Relaxed crystal structures

Ba4Al5 (P63/mmc), relaxed in PBEsol:
{"group": "P6_3/mmc", "cell": {"a": 5.99, "c": 17.684}, "sites": [["Ba", "4e", 0, 0, 0.143], ["Ba", "4f", "1/3", "2/3", 0.5714], ["Al", "4f", "1/3", "2/3", 0.1346], ["Al", "6h", 0.5076, 1.0152, 0.25]]}

KAlSi (P4/nmm), relaxed in r2SCAN:
{"group": "P4/nmm", "origin": 2, "cell": {"a": 4.248, "c": 8.277}, "sites": [["Al", "2a", 0.75, 0.25, 0], ["Si", "2c", 0.25, 0.25, 0.1781], ["K", "2c", 0.25, 0.25, 0.6517]]}

RbAlSi (P4/nmm), relaxed in r2SCAN:
{"group": "P4/nmm", "origin": 2, "cell": {"a": 4.295, "c": 8.816}, "sites": [["Al", "2a", 0.75, 0.25, 0], ["Si", "2c", 0.25, 0.25, 0.1647], ["Rb", "2c", 0.25, 0.25, 0.6554]]}

RbNaAl2Si2 (P4/nmm), relaxed in r2SCAN:
{"group": "P4/nmm", "origin": 2, "cell": {"a": 4.197, "c": 16.325}, "sites": [["Al", "4f", 0.75, 0.25, 0.2216], ["Si", "2c", 0.25, 0.25, 0.87], ["Si", "2c", 0.25, 0.25, 0.3125], ["Na", "2c", 0.25, 0.25, 0.0612], ["Rb", "2c", 0.25, 0.25, 0.5877]]}

RbNaAl2SnSi (P4/nmm), relaxed in r2SCAN:
{"group": "P4/nmm", "origin": 2, "cell": {"a": 4.349, "c": 16.547}, "sites": [["Al", "4f", 0.75, 0.25, 0.2369], ["Sn", "2c", 0.25, 0.25, 0.8696], ["Si", "2c", 0.25, 0.25, 0.3239], ["Na", "2c", 0.25, 0.25, 0.0686], ["Rb", "2c", 0.25, 0.25, 0.5812]]}

RbNaAl2GeSi (P4/nmm), relaxed in r2SCAN:
{"group": "P4/nmm", "origin": 2, "cell": {"a": 4.216, "c": 16.324}, "sites": [["Al", "4f", 0.75, 0.25, 0.2232], ["Ge", "2c", 0.25, 0.25, 0.8719], ["Si", "2c", 0.25, 0.25, 0.3137], ["Na", "2c", 0.25, 0.25, 0.0623], ["Rb", "2c", 0.25, 0.25, 0.5869]]}

RbKAl2Si2 (Pmma), relaxed in r2SCAN:
{"group": "Pmma", "cell": {"a": 6.035, "b": 6.037, "c": 8.599}, "sites": [["Rb", "2e", 0.25, 0, 0.3569], ["K", "2f", 0.25, 0.5, 0.6671], ["Si", "2e", 0.25, 0, 0.8291], ["Si", "2f", 0.25, 0.5, 0.1699], ["Al", "4g", 0, 0.2482, 0]]}

RbBaAl3Si (P4/nmm), relaxed in r2SCAN:
{"group": "P4/nmm", "origin": 2, "cell": {"a": 4.475, "c": 16.984}, "sites": [["Al", "4f", 0.75, 0.25, 0.2495], ["Al", "2c", 0.25, 0.25, 0.8441], ["Si", "2c", 0.25, 0.25, 0.3303], ["Ba", "2c", 0.25, 0.25, 0.0911], ["Rb", "2c", 0.25, 0.25, 0.5777]]}
